Relaxed structures: P63mc ZnO(0001)B on R3m MoS2(0001)

4 cells of ZnO(0001)B on 4 of MoS2(0001), with [11-20] along [1-210]; the film is strained by −1.7% and −1.7% in the plane and +1.7% along its normal. The learned potential PET-MAD placed the film on the substrate, for up to three pairs of terminations. DFT then relaxed up to 6 Å on each side of the interface, with the rest of the substrate held and the rest of the film rigid, and the same atoms of each slab alone.

The interface (16 Mo, 36 O, 32 S and 36 Zn atoms), relaxed in r2SCAN+rVV10:
120
Lattice="6.3551 0 0 -3.1776 5.5037 0 0 0 60.48" pbc="T T F"
S 1.587 0.926 7.124
S 4.764 0.926 7.124
S -0.002 3.678 7.124
S 3.175 3.678 7.124
Mo -0.002 0.008 8.678
Mo 3.175 0.008 8.678
Mo -1.591 2.76 8.678
Mo 1.586 2.76 8.678
S 1.587 0.927 10.232
S 4.764 0.927 10.232
S -0.002 3.679 10.232
S 3.176 3.679 10.232
S 0 0 13.267
S 3.178 0 13.267
S -1.589 2.752 13.267
S 1.589 2.752 13.267
Mo 0 1.835 14.821
Mo 3.178 1.835 14.821
Mo -1.589 4.586 14.821
Mo 1.589 4.586 14.821
S 0 0 16.377
S 3.178 0 16.377
S -1.589 2.752 16.377
S 1.589 2.752 16.377
S 0 1.835 19.47
S 3.178 1.835 19.47
S -1.589 4.586 19.47
S 1.589 4.586 19.47
Mo 1.589 0.917 21.024
Mo 4.766 0.917 21.024
Mo 0 3.669 21.024
Mo 3.178 3.669 21.024
S 0 1.835 22.579
S 3.178 1.835 22.579
S -1.589 4.586 22.579
S 1.589 4.586 22.579
S 1.598 0.907 25.635
S 4.771 0.906 25.635
S 0.007 3.662 25.635
S 3.185 3.66 25.648
Mo 0.007 0.013 27.19
Mo -1.561 2.731 27.189
Mo 1.576 2.731 27.19
Mo 0.007 5.494 27.199
S 3.185 3.659 28.68
S 1.594 0.909 28.766
S 4.776 0.909 28.765
S 0.007 3.657 28.766
Zn 3.19 3.652 30.938
O 0.012 1.817 31.875
O 3.19 1.924 31.874
O -1.668 4.516 31.875
O 1.693 4.516 31.875
Zn 0.012 5.487 32.283
Zn 0.012 0.107 32.667
Zn -1.469 2.673 32.667
Zn 1.493 2.673 32.667
O 0.012 5.487 34.364
O -1.577 2.735 34.6
O 1.602 2.735 34.6
O -3.165 5.485 34.6
Zn 0.012 1.817 35.249
Zn 3.19 1.77 35.198
Zn -1.535 4.593 35.198
Zn 1.56 4.593 35.198
O 0.012 1.817 37.174
O 3.19 1.817 37.174
O -1.576 4.569 37.174
O 1.601 4.569 37.174
Zn -1.577 2.735 37.856
Zn 1.601 2.735 37.856
Zn -3.165 5.487 37.856
Zn 0.012 5.487 37.856
O -1.576 2.736 39.819
O 1.601 2.736 39.819
O -3.165 5.488 39.819
O 0.013 5.488 39.819
Zn 0.013 1.819 40.499
Zn 3.19 1.819 40.499
Zn -1.576 4.57 40.499
Zn 1.602 4.57 40.499
O 0.012 1.817 42.462
O 3.19 1.817 42.462
O -1.576 4.569 42.462
O 1.601 4.569 42.462
Zn -1.577 2.735 43.144
Zn 1.601 2.735 43.144
Zn -3.165 5.487 43.144
Zn 0.012 5.487 43.144
O -1.576 2.736 45.107
O 1.601 2.736 45.107
O -3.165 5.488 45.107
O 0.013 5.488 45.107
Zn 0.013 1.819 45.786
Zn 3.19 1.819 45.786
Zn -1.576 4.57 45.786
Zn 1.602 4.57 45.786
O 0.012 1.817 47.75
O 3.19 1.817 47.75
O -1.576 4.569 47.75
O 1.601 4.569 47.75
Zn -1.577 2.735 48.432
Zn 1.601 2.735 48.432
Zn -3.165 5.487 48.432
Zn 0.012 5.487 48.432
O -1.567 2.743 50.398
O 1.588 2.747 50.398
O -3.168 5.49 50.357
O 0.008 5.479 50.398
Zn 3.187 1.822 50.987
Zn 0.013 1.774 51.118
Zn -1.618 4.593 51.112
Zn 1.637 4.599 51.118
O 0.012 1.795 53.056
O 3.18 1.826 53.054
O -1.618 4.586 53.051
O 1.613 4.6 53.055
Zn -1.543 2.758 53.353
Zn 1.559 2.774 53.352
Zn -0.008 5.45 53.351

The strained slab of P63mc ZnO(0001)B alone (36 O and 36 Zn atoms), relaxed in r2SCAN+rVV10:
72
Lattice="6.3551 0 0 -3.1776 5.5037 0 0 0 35.84" pbc="T T F"
Zn 3.192 3.653 6.713
O 3.192 1.925 7.593
O -1.667 4.518 7.593
O 1.695 4.517 7.593
O 0.014 1.819 7.68
Zn 0.014 5.488 8.004
Zn 0.014 0.101 8.425
Zn -1.473 2.678 8.425
Zn 1.502 2.677 8.424
O 0.015 5.487 10.095
O -1.58 2.738 10.356
O 1.609 2.738 10.355
O -3.163 5.48 10.355
Zn 0.014 1.818 10.996
Zn 3.192 1.766 10.951
Zn -1.53 4.596 10.951
Zn 1.558 4.595 10.951
O 0.015 1.817 12.924
O 3.192 1.817 12.924
O -1.574 4.569 12.924
O 1.604 4.569 12.924
Zn -1.574 2.734 13.605
Zn 1.604 2.734 13.605
Zn -3.163 5.486 13.605
Zn 0.015 5.486 13.605
O -1.573 2.735 15.568
O 1.604 2.735 15.568
O -3.162 5.487 15.568
O 0.015 5.487 15.568
Zn 0.015 1.818 16.248
Zn 3.193 1.818 16.248
Zn -1.573 4.57 16.248
Zn 1.604 4.57 16.248
O 0.015 1.817 18.211
O 3.192 1.817 18.211
O -1.574 4.569 18.211
O 1.604 4.569 18.211
Zn -1.574 2.734 18.893
Zn 1.604 2.734 18.893
Zn -3.163 5.486 18.893
Zn 0.015 5.486 18.893
O -1.573 2.735 20.856
O 1.604 2.735 20.856
O -3.162 5.487 20.856
O 0.015 5.487 20.856
Zn 0.015 1.818 21.535
Zn 3.193 1.818 21.535
Zn -1.573 4.57 21.535
Zn 1.604 4.57 21.535
O 0.015 1.817 23.499
O 3.192 1.817 23.499
O -1.574 4.569 23.499
O 1.604 4.569 23.499
Zn -1.574 2.734 24.18
Zn 1.604 2.734 24.18
Zn -3.163 5.486 24.18
Zn 0.015 5.486 24.18
O -1.564 2.742 26.147
O 1.591 2.747 26.148
O -3.166 5.49 26.106
O 0.01 5.479 26.147
Zn 3.189 1.822 26.736
Zn 0.015 1.774 26.867
Zn -1.616 4.593 26.861
Zn 1.64 4.598 26.867
O 0.014 1.795 28.805
O 3.183 1.826 28.803
O -1.615 4.586 28.8
O 1.615 4.6 28.804
Zn -1.54 2.758 29.102
Zn 1.561 2.774 29.101
Zn -0.006 5.45 29.1

The interface (16 Mo, 36 O, 32 S and 36 Zn atoms), relaxed in r2SCAN+rVV10:
120
Lattice="6.3551 0 0 -3.1776 5.5037 0 0 0 60.48" pbc="T T F"
S 1.587 0.926 6.715
S 4.764 0.926 6.715
S -0.002 3.678 6.715
S 3.175 3.678 6.715
Mo -0.002 0.008 8.27
Mo 3.175 0.008 8.27
Mo -1.591 2.76 8.27
Mo 1.586 2.76 8.27
S 1.587 0.927 9.824
S 4.764 0.927 9.824
S -0.002 3.679 9.824
S 3.176 3.679 9.824
S 0 0 12.859
S 3.178 0 12.859
S -1.589 2.752 12.859
S 1.589 2.752 12.859
Mo 0 1.835 14.413
Mo 3.178 1.835 14.413
Mo -1.589 4.586 14.413
Mo 1.589 4.586 14.413
S 0 0 15.968
S 3.178 0 15.968
S -1.589 2.752 15.968
S 1.589 2.752 15.968
S 0 1.835 19.061
S 3.178 1.835 19.061
S -1.589 4.586 19.061
S 1.589 4.586 19.061
Mo 1.589 0.917 20.616
Mo 4.766 0.917 20.616
Mo 0 3.669 20.616
Mo 3.178 3.669 20.616
S 0 1.835 22.171
S 3.178 1.835 22.171
S -1.589 4.586 22.171
S 1.589 4.586 22.171
S 1.584 0.898 25.2
S 4.777 0.898 25.2
S 0.003 3.654 25.186
S 3.18 3.662 25.2
Mo 1.59 2.738 26.743
Mo 4.771 2.738 26.743
Mo 0.003 5.487 26.743
Mo 3.181 5.489 26.771
S 1.608 0.911 28.301
S 4.754 0.911 28.301
S 3.181 3.636 28.301
S 0.003 3.654 28.288
O 0.001 1.779 30.849
O -1.616 4.584 30.85
O 1.624 4.582 30.849
Zn -1.401 2.838 31.434
Zn 1.405 2.837 31.433
Zn 0.004 5.268 31.431
Zn 3.18 5.483 31.427
O 1.604 2.723 33.38
O 4.755 2.723 33.381
O 0.003 5.497 33.379
O 3.18 5.482 33.448
Zn 0.002 1.804 34.068
Zn 3.18 1.812 34.078
Zn -1.594 4.57 34.068
Zn 1.599 4.569 34.068
O 0.003 1.813 36.033
O 3.18 1.813 36.033
O -1.586 4.565 36.033
O 1.591 4.565 36.033
Zn 1.591 2.73 36.713
Zn 4.769 2.73 36.713
Zn 0.003 5.482 36.713
Zn 3.18 5.482 36.713
O 1.59 2.73 38.676
O 4.768 2.73 38.676
O 0.002 5.482 38.676
O 3.179 5.482 38.676
Zn 0.001 1.813 39.358
Zn 3.179 1.813 39.358
Zn -1.588 4.564 39.358
Zn 1.59 4.564 39.358
O 0.003 1.813 41.321
O 3.18 1.813 41.321
O -1.586 4.565 41.321
O 1.591 4.565 41.321
Zn 1.591 2.73 42.001
Zn 4.769 2.73 42.001
Zn 0.003 5.482 42.001
Zn 3.18 5.482 42.001
O 1.59 2.73 43.964
O 4.768 2.73 43.964
O 0.002 5.482 43.964
O 3.179 5.482 43.964
Zn 0.001 1.813 44.646
Zn 3.179 1.813 44.646
Zn -1.588 4.564 44.646
Zn 1.59 4.564 44.646
O 0.003 1.813 46.609
O 3.18 1.813 46.609
O -1.586 4.565 46.609
O 1.591 4.565 46.609
Zn 1.591 2.73 47.288
Zn 4.769 2.73 47.288
Zn 0.003 5.482 47.288
Zn 3.18 5.482 47.288
O 0.003 5.486 49.221
O 0.004 0.05 49.259
O -1.528 2.701 49.259
O 1.534 2.702 49.259
Zn 3.18 1.848 49.836
Zn -1.613 4.551 49.836
Zn 1.619 4.553 49.837
Zn 0.003 1.817 50.177
O 3.181 1.809 51.778
O -1.577 4.575 51.779
O 1.587 4.577 51.78
Zn 0.005 5.486 52.066
O 0.006 1.821 52.27
Zn 1.74 2.822 52.729
Zn 4.623 2.82 52.731
Zn 3.184 5.321 52.728
O 3.181 3.655 53.774

The strained slab of P63mc ZnO(0001)B alone (36 O and 36 Zn atoms), relaxed in r2SCAN+rVV10:
72
Lattice="6.3551 0 0 -3.1776 5.5037 0 0 0 36" pbc="T T F"
O -0.001 1.781 6.525
O -1.618 4.578 6.53
O 1.615 4.579 6.529
Zn -1.373 2.852 7.15
Zn 1.371 2.854 7.146
Zn -0.002 5.234 7.139
Zn 3.176 5.481 7.086
O 1.602 2.722 9.085
O 4.756 2.722 9.088
O 0.001 5.493 9.081
O 3.179 5.481 9.128
Zn 0.002 1.793 9.773
Zn 3.178 1.808 9.779
Zn -1.602 4.572 9.772
Zn 1.604 4.571 9.771
O 0.003 1.811 11.734
O 3.18 1.811 11.734
O -1.586 4.562 11.734
O 1.592 4.562 11.734
Zn 1.592 2.728 12.414
Zn 4.769 2.728 12.414
Zn 0.003 5.48 12.414
Zn 3.18 5.48 12.414
O 1.591 2.728 14.377
O 4.768 2.728 14.377
O 0.002 5.48 14.377
O 3.179 5.48 14.377
Zn 0.002 1.811 15.059
Zn 3.179 1.811 15.059
Zn -1.587 4.562 15.059
Zn 1.59 4.562 15.059
O 0.003 1.811 17.022
O 3.18 1.811 17.022
O -1.586 4.562 17.022
O 1.592 4.562 17.022
Zn 1.592 2.728 17.701
Zn 4.769 2.728 17.701
Zn 0.003 5.48 17.701
Zn 3.18 5.48 17.701
O 1.591 2.728 19.665
O 4.768 2.728 19.665
O 0.002 5.48 19.665
O 3.179 5.48 19.665
Zn 0.002 1.811 20.347
Zn 3.179 1.811 20.347
Zn -1.587 4.562 20.347
Zn 1.59 4.562 20.347
O 0.003 1.811 22.31
O 3.18 1.811 22.31
O -1.586 4.562 22.31
O 1.592 4.562 22.31
Zn 1.592 2.728 22.989
Zn 4.769 2.728 22.989
Zn 0.003 5.48 22.989
Zn 3.18 5.48 22.989
O 0.003 5.484 24.922
O 0.004 0.048 24.96
O -1.528 2.699 24.96
O 1.535 2.7 24.96
Zn 3.18 1.846 25.537
Zn -1.613 4.549 25.537
Zn 1.619 4.551 25.538
Zn 0.003 1.815 25.878
O 3.181 1.807 27.479
O -1.576 4.573 27.48
O 1.587 4.575 27.481
Zn 0.005 5.484 27.767
O 0.006 1.819 27.971
Zn 1.74 2.82 28.43
Zn 4.623 2.818 28.432
Zn 3.184 5.319 28.429
O 3.182 3.652 29.475
